Relaxed structures: Pbcn CaNb2O6(100) on I-42m Zr3GeO8(101)

2 cells of CaNb2O6(100) on 2 of Zr3GeO8(101), with [001] along [010]; the film is strained by +1.0% and −3.8% in the plane and +1.9% along its normal. The learned potential PET-MAD placed the film on the substrate, for up to three pairs of terminations. DFT then relaxed up to 6 Å on each side of the interface, with the rest of the substrate held and the rest of the film rigid, and the same atoms of each slab alone.

The interface (12 Ca, 8 Ge, 24 Nb, 136 O and 24 Zr atoms), relaxed in r2SCAN+rVV10:
204
Lattice="5.0088 0 0 0 11.5923 0 0 0 56" pbc="T T F"
O 1.464 1.524 7.606
O 3.969 7.32 7.606
O 0.948 4.842 7.939
O 3.452 10.638 7.939
Zr 0.29 3.009 8.27
Zr 2.795 8.805 8.27
O 3.689 4.409 8.942
O 1.185 10.205 8.942
Zr 2.461 0.457 8.973
Zr 4.965 6.253 8.973
O 4.074 1.756 9.436
O 1.57 7.552 9.436
O 1.435 2.845 9.897
O 3.939 8.641 9.897
Ge 2.606 4.138 10.296
Ge 0.102 9.935 10.296
O 1.526 0.383 10.863
O 1.478 5.363 10.853
O 4.031 6.179 10.863
O 3.982 11.159 10.853
Zr 4.998 1.646 11.375
Zr 2.494 7.442 11.375
O 3.621 3.606 11.627
O 1.116 9.402 11.627
O 0.963 3.163 12.403
O 3.467 8.959 12.403
Zr 0.015 5.104 12.531
Zr 2.519 10.9 12.531
O 3.488 1.228 12.682
O 0.983 7.024 12.682
O 1.069 0.769 13.407
O 3.573 6.565 13.407
Zr 2.504 2.743 13.647
Zr 0 8.539 13.647
O 4.023 4.027 14.124
O 1.519 9.823 14.124
O 1.435 4.875 14.217
O 3.94 10.671 14.217
Ge 0 0.386 14.776
Ge 2.504 6.182 14.776
O 3.94 1.693 15.335
O 1.435 7.489 15.335
O 1.519 2.541 15.428
O 4.023 8.337 15.428
Zr 0 3.825 15.905
Zr 2.504 9.621 15.905
O 1.069 0.003 16.145
O 3.573 5.799 16.145
O 0.986 5.339 16.864
O 3.49 11.135 16.864
Zr 2.504 1.468 17.035
Zr 0 7.264 17.035
O 3.49 3.392 17.205
O 0.986 9.188 17.205
O 1.069 2.933 17.924
O 3.573 8.729 17.924
Zr 2.504 4.907 18.164
Zr 0 10.703 18.164
O 1.519 0.395 18.642
O 4.023 6.191 18.642
O 3.94 1.243 18.734
O 1.435 7.039 18.734
Ge 0 2.55 19.293
Ge 2.504 8.346 19.293
O 3.954 3.865 19.855
O 1.446 9.651 19.861
O 4.037 10.51 19.948
O 1.531 4.725 19.972
Zr 2.511 0.193 20.417
Zr 4.99 5.997 20.426
O 1.095 2.16 20.623
O 3.591 7.947 20.638
O 3.521 1.737 21.37
O 1.015 7.508 21.377
Zr 2.521 3.643 21.566
Zr 5.007 9.41 21.575
O 1.008 11.329 21.733
O 3.526 5.53 21.765
O 3.547 10.846 22.409
O 1.123 5.077 22.505
Zr 0.009 1.24 22.627
Zr 2.463 7.032 22.696
O 1.552 2.449 23.06
O 4.064 8.18 23.103
O 1.301 9.311 23.376
O 3.881 3.477 23.487
Ge 2.545 10.476 23.835
Ge 0.172 4.616 23.932
O 4.121 1.118 24.384
O 4.257 6.013 24.513
O 1.629 7.096 24.535
O 1.665 0.248 24.58
Zr 2.503 2.182 24.891
Zr 4.881 8.036 24.986
O 3.68 9.784 24.981
O 1.347 3.999 25.095
Ca 2.629 5.747 26.011
Ca 4.49 11.441 26.197
O 3.289 1.816 26.844
O 3.723 7.6 26.787
O 0.562 9.31 27.253
O 0.932 6.067 27.43
O 1.009 0.482 27.568
O 0.548 3.264 27.634
O 3.058 4.374 27.682
O 3.176 10.252 27.661
Nb 4.092 8.592 28.325
Nb 3.975 2.73 28.364
Nb 1.549 10.693 28.523
Nb 1.404 4.829 28.61
O 2.411 8.743 29.535
O 2.358 3.007 29.665
O 4.794 4.481 29.732
O 4.875 7.495 29.729
O 4.917 10.262 29.669
O 4.79 1.656 29.816
O 2.365 0.137 29.924
O 2.312 5.94 29.932
Nb 1.447 2.029 31.033
Nb 3.951 5.616 31.05
Nb 1.468 7.837 31.011
Nb 3.995 11.402 31.029
O 0.434 0.531 32.021
O 2.938 1.334 32.019
O 0.434 6.327 32.021
O 2.938 7.13 32.019
O 0.904 3.263 32.209
O 3.409 4.398 32.206
O 0.904 9.059 32.209
O 3.409 10.194 32.206
Ca 4.181 2.543 33.557
Ca 1.679 5.115 33.558
Ca 4.181 8.339 33.557
Ca 1.679 10.911 33.558
O 2.451 3.26 34.902
O 4.956 4.396 34.91
O 2.451 9.056 34.902
O 4.956 10.192 34.91
O 2.921 0.528 35.093
O 0.416 1.335 35.095
O 2.921 6.324 35.093
O 0.416 7.131 35.095
Nb 1.89 2.045 36.084
Nb 4.396 5.618 36.083
Nb 1.89 7.841 36.084
Nb 4.396 11.414 36.083
O 1.008 0.18 37.279
O 3.508 1.687 37.277
O 1.008 5.976 37.279
O 3.508 7.483 37.277
O 1.006 3.079 37.467
O 3.511 4.585 37.47
O 1.006 8.875 37.467
O 3.511 10.381 37.47
Nb 4.395 2.718 38.663
Nb 1.893 4.944 38.663
Nb 4.395 8.514 38.663
Nb 1.893 10.74 38.663
O 2.923 3.427 39.652
O 0.418 4.232 39.652
O 2.923 9.223 39.652
O 0.418 10.028 39.652
O 2.454 0.362 39.844
O 4.956 1.501 39.84
O 2.454 6.159 39.844
O 4.956 7.297 39.84
Ca 1.678 2.219 41.19
Ca 4.187 5.44 41.192
Ca 1.678 8.015 41.19
Ca 4.187 11.236 41.192
O 0.906 0.369 42.544
O 3.409 1.495 42.541
O 0.906 6.165 42.544
O 3.409 7.291 42.541
O 0.43 3.433 42.721
O 2.936 4.227 42.722
O 0.43 9.229 42.721
O 2.936 10.023 42.722
Nb 3.963 2.725 43.716
Nb 1.467 4.937 43.708
Nb 3.963 8.521 43.716
Nb 1.467 10.733 43.708
O 2.342 3.09 44.938
O 4.858 4.597 44.885
O 2.342 8.886 44.938
O 4.858 10.393 44.885
O 2.342 0.206 45.073
O 4.842 1.745 45.14
O 2.342 6.002 45.073
O 4.842 7.541 45.14
Nb 3.97 5.678 46.222
Nb 3.97 11.474 46.222
Nb 1.474 2.095 46.38
Nb 1.474 7.891 46.38
O 0.426 0.549 47.236
O 0.426 6.346 47.236
O 2.864 1.247 47.352
O 3.504 4.429 47.408
O 2.864 7.044 47.352
O 3.504 10.225 47.408
O 0.969 3.285 47.6
O 0.969 9.082 47.6
Ca 1.751 5.154 48.385
Ca 1.751 10.95 48.385

The strained slab of Pbcn CaNb2O6(100) alone (12 Ca, 24 Nb and 72 O atoms), relaxed in r2SCAN+rVV10:
108
Lattice="5.0088 0 0 0 11.5923 0 0 0 35.84" pbc="T T F"
Ca 4.253 5.406 6.926
Ca 4.253 11.202 6.926
O 3.453 1.477 7.693
O 3.453 7.273 7.693
O 0.99 0.349 7.898
O 0.346 3.525 7.933
O 0.99 6.145 7.898
O 0.346 9.321 7.933
O 2.912 4.207 8.039
O 2.912 10.004 8.039
Nb 3.966 2.667 8.91
Nb 3.966 8.463 8.91
Nb 1.461 4.886 9.074
Nb 1.461 10.682 9.074
O 2.338 3.029 10.158
O 4.844 4.561 10.218
O 2.338 8.825 10.158
O 4.844 10.358 10.218
O 2.353 0.168 10.41
O 4.844 1.679 10.353
O 2.353 5.964 10.41
O 4.844 7.476 10.353
Nb 1.451 2.047 11.574
Nb 3.966 5.625 11.586
Nb 1.451 7.843 11.574
Nb 3.966 11.421 11.586
O 0.428 0.538 12.569
O 2.931 1.341 12.566
O 0.428 6.334 12.569
O 2.931 7.137 12.566
O 0.898 3.27 12.757
O 3.403 4.405 12.753
O 0.898 9.066 12.757
O 3.403 10.201 12.753
Ca 4.175 2.55 14.104
Ca 1.673 5.122 14.105
Ca 4.175 8.346 14.104
Ca 1.673 10.918 14.105
O 2.445 3.267 15.45
O 2.445 9.063 15.45
O 4.95 4.403 15.458
O 4.95 10.199 15.458
O 2.915 0.535 15.64
O 0.409 1.342 15.643
O 2.915 6.331 15.64
O 0.409 7.138 15.643
Nb 1.884 2.052 16.631
Nb 4.389 5.625 16.631
Nb 1.884 7.848 16.631
Nb 4.389 11.421 16.631
O 1.001 0.187 17.826
O 3.502 1.694 17.824
O 1.001 5.983 17.826
O 3.502 7.49 17.824
O 0.999 3.086 18.015
O 3.505 4.592 18.018
O 0.999 8.882 18.015
O 3.505 10.388 18.018
Nb 4.389 2.725 19.21
Nb 1.886 4.951 19.211
Nb 4.389 8.521 19.21
Nb 1.886 10.747 19.211
O 2.916 3.434 20.2
O 0.412 4.239 20.199
O 2.916 9.23 20.2
O 0.412 10.035 20.199
O 2.448 0.369 20.391
O 4.95 1.508 20.388
O 2.448 6.165 20.391
O 4.95 7.304 20.388
Ca 1.672 2.226 21.737
Ca 4.181 5.447 21.739
Ca 1.672 8.022 21.737
Ca 4.181 11.243 21.739
O 0.9 0.376 23.092
O 3.402 1.502 23.088
O 0.9 6.172 23.092
O 3.402 7.298 23.088
O 0.424 3.439 23.268
O 2.929 4.234 23.27
O 0.424 9.236 23.268
O 2.929 10.03 23.27
Nb 3.957 2.732 24.264
Nb 1.46 4.944 24.255
Nb 3.957 8.528 24.264
Nb 1.46 10.74 24.255
O 4.852 4.604 25.432
O 4.852 10.4 25.432
O 2.336 3.097 25.485
O 2.336 8.893 25.485
O 2.336 0.213 25.621
O 2.336 6.009 25.621
O 4.836 1.752 25.687
O 4.836 7.548 25.687
Nb 3.964 5.685 26.769
Nb 3.964 11.481 26.769
Nb 1.468 2.102 26.928
Nb 1.468 7.898 26.928
O 0.42 0.556 27.784
O 0.42 6.352 27.784
O 2.858 1.254 27.899
O 2.858 7.051 27.899
O 3.498 4.436 27.955
O 3.498 10.232 27.955
O 0.963 3.292 28.148
O 0.963 9.088 28.148
Ca 1.744 5.161 28.933
Ca 1.744 10.957 28.933

The interface (12 Ca, 8 Ge, 24 Nb, 136 O and 24 Zr atoms), relaxed in r2SCAN+rVV10:
204
Lattice="5.0088 0 0 0 11.5923 0 0 0 56" pbc="T T F"
O 1.061 2.664 7.545
O 3.565 8.46 7.545
Ge 2.06 3.693 8.482
Ge 4.564 9.489 8.482
O 1.581 5.371 8.667
O 4.086 11.168 8.667
O 1.59 0.328 8.75
O 4.095 6.124 8.75
Zr 0.092 1.469 9.085
O 3.669 3.428 9.104
Zr 2.596 7.265 9.085
O 1.165 9.224 9.104
O 1.115 3.191 10.054
O 3.619 8.987 10.054
Zr 4.99 5.171 10.213
Zr 2.485 10.967 10.213
O 3.522 1.213 10.51
O 1.017 7.009 10.51
O 1.047 0.801 11.186
O 3.552 6.597 11.186
Zr 2.562 2.693 11.483
Zr 0.058 8.489 11.483
O 4.063 4.005 11.828
O 1.558 9.801 11.828
O 1.45 4.852 12.028
O 3.954 10.649 12.028
Ge 4.995 0.372 12.547
Ge 2.491 6.168 12.547
O 3.94 1.693 13.111
O 1.435 7.489 13.111
O 1.519 2.541 13.204
O 4.023 8.337 13.204
Zr 0 3.825 13.682
Zr 2.504 9.621 13.682
O 1.069 0.003 13.921
O 3.573 5.799 13.921
O 0.986 5.339 14.64
O 3.49 11.135 14.64
Zr 2.504 1.468 14.811
Zr 0 7.264 14.811
O 3.49 3.392 14.982
O 0.986 9.188 14.982
O 1.069 2.933 15.7
O 3.573 8.729 15.7
Zr 2.504 4.907 15.94
Zr 0 10.703 15.94
O 1.519 0.395 16.418
O 4.023 6.191 16.418
O 3.94 1.243 16.51
O 1.435 7.039 16.51
Ge 0 2.55 17.069
Ge 2.504 8.346 17.069
O 3.94 3.857 17.629
O 1.435 9.653 17.629
O 1.519 4.705 17.721
O 4.023 10.501 17.721
Zr 2.504 0.193 18.199
Zr 0 5.989 18.199
O 1.069 2.167 18.438
O 3.573 7.963 18.438
O 3.49 1.707 19.157
O 0.986 7.503 19.157
Zr 2.504 3.632 19.328
Zr 0 9.428 19.328
O 3.49 5.556 19.499
O 0.986 11.353 19.499
O 3.5 10.856 20.086
O 1.014 5.074 20.163
Zr 0.05 1.321 20.403
Zr 2.53 7.085 20.464
O 1.558 2.537 20.935
O 4.062 8.29 20.942
O 3.891 3.448 21.117
O 1.408 9.249 21.158
Ge 4.939 4.809 21.538
Ge 2.497 10.599 21.507
O 1.411 0.27 22.139
O 3.913 1.079 22.061
O 3.74 5.984 22.138
O 1.283 6.845 22.135
O 3.772 10.134 22.646
Zr 2.533 2.494 22.812
O 1.05 4.24 22.817
Zr 0.017 8.383 22.86
Zr 4.83 0.086 23.645
Zr 2.155 5.894 23.727
O 3.394 4.139 24.047
O 1.004 9.969 24.013
O 3.551 7.734 24.239
O 1.219 1.875 24.349
O 3.774 1.673 24.413
O 1.145 7.556 24.556
Zr 4.951 3.324 25.097
O 3.573 10.669 25.073
O 0.959 5.027 25.214
Zr 2.366 9.152 25.339
Ca 4.681 6.76 25.978
Ca 2.868 0.851 26.218
O 3.984 2.83 26.933
O 3.693 8.525 27.057
O 1.765 10.238 27.329
O 1.244 1.444 27.517
O 1.361 7.105 27.452
O 1.716 4.266 27.714
O 4.235 5.4 27.718
O 4.146 11.244 27.735
Nb 3.316 3.761 28.435
Nb 3.265 9.584 28.483
Nb 0.76 0.108 28.568
Nb 0.875 5.865 28.628
O 4.929 9.774 29.637
O 4.929 4.03 29.742
O 2.401 11.288 29.733
O 2.495 5.507 29.779
O 2.445 8.482 29.85
O 2.499 2.659 29.871
O 4.952 1.151 29.967
O 4.988 6.95 29.984
Nb 3.324 0.817 31.103
Nb 0.85 3.038 31.087
Nb 3.357 6.607 31.109
Nb 0.839 8.823 31.1
O 1.867 1.527 32.091
O 4.373 2.33 32.088
O 1.867 7.323 32.091
O 4.373 8.126 32.088
O 1.398 4.259 32.279
O 3.902 5.394 32.275
O 1.398 10.055 32.279
O 3.902 11.19 32.275
Ca 0.623 0.315 33.627
Ca 3.13 3.539 33.626
Ca 0.623 6.111 33.627
Ca 3.13 9.335 33.626
O 4.86 4.256 34.972
O 2.355 5.392 34.98
O 4.86 10.052 34.972
O 2.355 11.188 34.98
O 4.39 1.524 35.162
O 1.886 2.331 35.165
O 4.39 7.32 35.162
O 1.886 8.127 35.165
Nb 2.915 0.818 36.153
Nb 0.412 3.041 36.153
Nb 2.915 6.614 36.153
Nb 0.412 8.837 36.153
O 1.294 1.176 37.348
O 3.803 2.683 37.346
O 1.294 6.972 37.348
O 3.803 8.479 37.346
O 1.296 4.074 37.536
O 3.8 5.581 37.54
O 1.296 9.871 37.536
O 3.8 11.377 37.54
Nb 0.409 0.144 38.733
Nb 2.915 3.714 38.732
Nb 0.409 5.94 38.733
Nb 2.915 9.51 38.732
O 4.388 4.423 39.721
O 1.884 5.228 39.721
O 4.388 10.219 39.721
O 1.884 11.024 39.721
O 4.857 1.358 39.913
O 2.355 2.497 39.91
O 4.857 7.154 39.913
O 2.355 8.293 39.91
Ca 3.123 0.64 41.261
Ca 0.624 3.215 41.259
Ca 3.123 6.436 41.261
Ca 0.624 9.011 41.259
O 1.396 1.365 42.614
O 3.902 2.491 42.61
O 1.396 7.161 42.614
O 3.902 8.287 42.61
O 1.872 4.428 42.79
O 4.375 5.223 42.791
O 1.872 10.225 42.79
O 4.375 11.019 42.791
Nb 0.835 0.137 43.777
Nb 3.347 3.721 43.786
Nb 0.835 5.933 43.777
Nb 3.347 9.517 43.786
O 4.968 4.086 45.007
O 2.452 5.593 44.954
O 4.968 9.882 45.007
O 2.452 11.389 44.954
O 4.969 1.202 45.143
O 4.969 6.998 45.143
O 2.469 2.741 45.209
O 2.469 8.537 45.209
Nb 3.341 0.878 46.291
Nb 3.341 6.674 46.291
Nb 0.828 3.091 46.45
Nb 0.828 8.887 46.45
O 1.875 1.545 47.306
O 1.875 7.341 47.306
O 4.447 2.243 47.422
O 4.447 8.04 47.422
O 3.806 5.425 47.477
O 3.806 11.221 47.477
O 1.333 4.281 47.67
O 1.333 10.077 47.67
Ca 0.551 0.354 48.455
Ca 0.551 6.15 48.455

The interface (12 Ca, 8 Ge, 24 Nb, 136 O and 24 Zr atoms), relaxed in r2SCAN+rVV10:
204
Lattice="5.0088 0 0 0 11.5923 0 0 0 56" pbc="T T F"
O 3.509 4.927 7.559
O 1.005 10.723 7.559
Zr 2.336 0.657 8.147
O 4.05 1.69 8.117
Zr 4.84 6.453 8.147
O 1.545 7.486 8.117
O 1.604 2.637 8.331
O 4.109 8.433 8.331
Ge 2.518 4.108 8.764
Ge 0.013 9.904 8.764
O 1.154 5.179 9.277
O 3.659 10.975 9.277
O 1.376 0.505 9.834
O 3.88 6.301 9.834
Zr 4.896 1.923 9.898
Zr 2.392 7.719 9.898
O 3.584 3.72 10.168
O 1.079 9.516 10.168
O 0.989 3.226 11.057
O 3.494 9.022 11.057
O 3.561 1.243 11.301
Zr 4.998 5.121 11.279
O 1.056 7.04 11.301
Zr 2.494 10.917 11.279
O 1.225 0.784 12.288
O 3.729 6.58 12.288
Zr 2.47 2.7 12.366
Zr 4.975 8.496 12.366
O 4.023 4.027 12.843
O 1.519 9.823 12.843
O 1.435 4.875 12.935
O 3.94 10.671 12.935
Ge 0 0.386 13.495
Ge 2.504 6.182 13.495
O 3.94 1.693 14.054
O 1.519 2.541 14.146
O 1.435 7.489 14.054
O 4.023 8.337 14.146
Zr 0 3.825 14.624
Zr 2.504 9.621 14.624
O 1.069 0.003 14.864
O 3.573 5.799 14.864
O 0.986 5.339 15.582
O 3.49 11.135 15.582
Zr 2.504 1.468 15.753
Zr 0 7.264 15.753
O 3.49 3.392 15.924
O 0.986 9.188 15.924
O 1.069 2.933 16.643
O 3.573 8.729 16.643
Zr 2.504 4.907 16.883
Zr 0 10.703 16.883
O 1.519 0.395 17.36
O 4.023 6.191 17.36
O 3.94 1.243 17.453
O 1.435 7.039 17.453
Ge 0 2.55 18.012
Ge 2.504 8.346 18.012
O 3.94 3.857 18.571
O 1.435 9.653 18.571
O 1.519 4.705 18.663
O 4.023 10.501 18.663
Zr 2.504 0.193 19.141
Zr 0 5.989 19.141
O 1.069 2.167 19.381
O 3.573 7.963 19.381
O 3.51 1.676 20.12
O 0.976 7.498 20.121
Zr 2.508 3.622 20.239
Zr 0.015 9.434 20.268
O 3.462 5.565 20.392
O 0.991 11.358 20.428
O 1.087 5.108 21.159
O 3.642 10.917 21.25
Zr 2.48 7.046 21.432
Zr 5 1.228 21.472
O 1.531 2.525 21.826
O 3.984 3.365 21.94
O 3.982 8.387 21.877
O 1.464 9.183 21.955
Ge 0.049 4.66 22.528
Ge 2.591 10.405 22.587
O 3.925 5.955 22.932
O 1.498 0.145 23.025
O 1.52 6.942 23.347
O 4.203 1.154 23.46
Zr 2.575 2.46 23.566
Zr 4.937 8.251 23.663
O 1.2 4.3 23.797
O 3.641 10.098 23.975
O 3.488 3.893 24.677
Zr 2.646 5.732 24.669
O 0.981 9.657 24.676
Zr 0.448 0.004 24.845
O 3.746 7.437 25.024
O 1.588 1.646 25.094
Ca 2.617 9.141 26.095
Ca 2.479 3.226 26.59
O 1.994 5.48 26.689
O 1.546 11.106 26.866
O 3.708 1.211 27.474
O 4.191 9.813 27.465
O 4.329 3.927 27.572
O 3.926 6.992 27.644
O 1.416 8.013 27.641
O 1.265 2.007 27.79
Nb 2.249 0.393 28.344
Nb 2.36 6.381 28.375
Nb 4.81 8.536 28.552
Nb 4.741 2.627 28.697
O 0.648 0.714 29.685
O 0.715 6.605 29.667
O 3.171 8.123 29.737
O 3.109 2.285 29.77
O 3.14 5.293 29.797
O 3.11 11.017 29.821
O 0.651 9.547 29.943
O 0.641 3.75 29.975
Nb 2.262 3.414 31.117
Nb 4.774 5.654 31.06
Nb 2.269 9.2 31.09
Nb 4.741 11.407 31.095
O 3.731 4.124 32.08
O 1.225 4.927 32.077
O 3.731 9.92 32.08
O 1.225 10.723 32.077
O 4.201 1.059 32.268
O 1.696 2.195 32.264
O 4.201 6.856 32.268
O 1.696 7.991 32.264
Ca 2.469 0.34 33.615
Ca 4.976 2.911 33.616
Ca 2.469 6.136 33.615
Ca 4.976 8.708 33.616
O 0.739 1.056 34.961
O 3.244 2.193 34.969
O 0.739 6.853 34.961
O 3.244 7.989 34.969
O 1.209 4.121 35.151
O 3.712 4.928 35.154
O 1.209 9.917 35.151
O 3.712 10.724 35.154
Nb 2.683 3.414 36.141
Nb 0.178 5.638 36.142
Nb 2.683 9.21 36.141
Nb 0.178 11.434 36.142
O 4.304 3.773 37.337
O 1.796 5.28 37.335
O 4.304 9.569 37.337
O 1.796 11.076 37.335
O 4.302 0.875 37.525
O 1.799 2.381 37.529
O 4.302 6.671 37.525
O 1.799 8.178 37.529
Nb 2.683 0.515 38.721
Nb 0.18 2.741 38.722
Nb 2.683 6.311 38.721
Nb 0.18 8.537 38.722
O 1.21 1.224 39.71
O 3.714 2.029 39.71
O 1.21 7.02 39.71
O 3.714 7.825 39.71
O 0.742 3.955 39.902
O 3.244 5.093 39.899
O 0.742 9.751 39.902
O 3.244 10.89 39.899
Ca 4.975 0.016 41.248
Ca 2.475 3.237 41.25
Ca 4.975 5.812 41.248
Ca 2.475 9.033 41.25
O 4.202 3.962 42.602
O 1.696 5.088 42.599
O 4.202 9.758 42.602
O 1.696 10.884 42.599
O 3.727 1.229 42.779
O 1.223 2.024 42.78
O 3.727 7.025 42.779
O 1.223 7.82 42.78
Nb 2.251 0.521 43.774
Nb 4.763 2.734 43.766
Nb 2.251 6.317 43.774
Nb 4.763 8.53 43.766
O 3.146 2.393 44.943
O 3.146 8.19 44.943
O 0.63 0.886 44.996
O 0.63 6.683 44.996
O 0.63 3.799 45.131
O 0.63 9.595 45.131
O 3.13 5.337 45.198
O 3.13 11.133 45.198
Nb 2.258 3.475 46.28
Nb 2.258 9.271 46.28
Nb 4.77 5.688 46.439
Nb 4.77 11.484 46.439
O 3.723 4.142 47.295
O 3.723 9.938 47.295
O 1.152 4.84 47.41
O 1.152 10.636 47.41
O 1.792 2.225 47.466
O 1.792 8.021 47.466
O 4.265 1.082 47.658
O 4.265 6.878 47.658
Ca 0.038 2.951 48.443
Ca 0.038 8.747 48.443
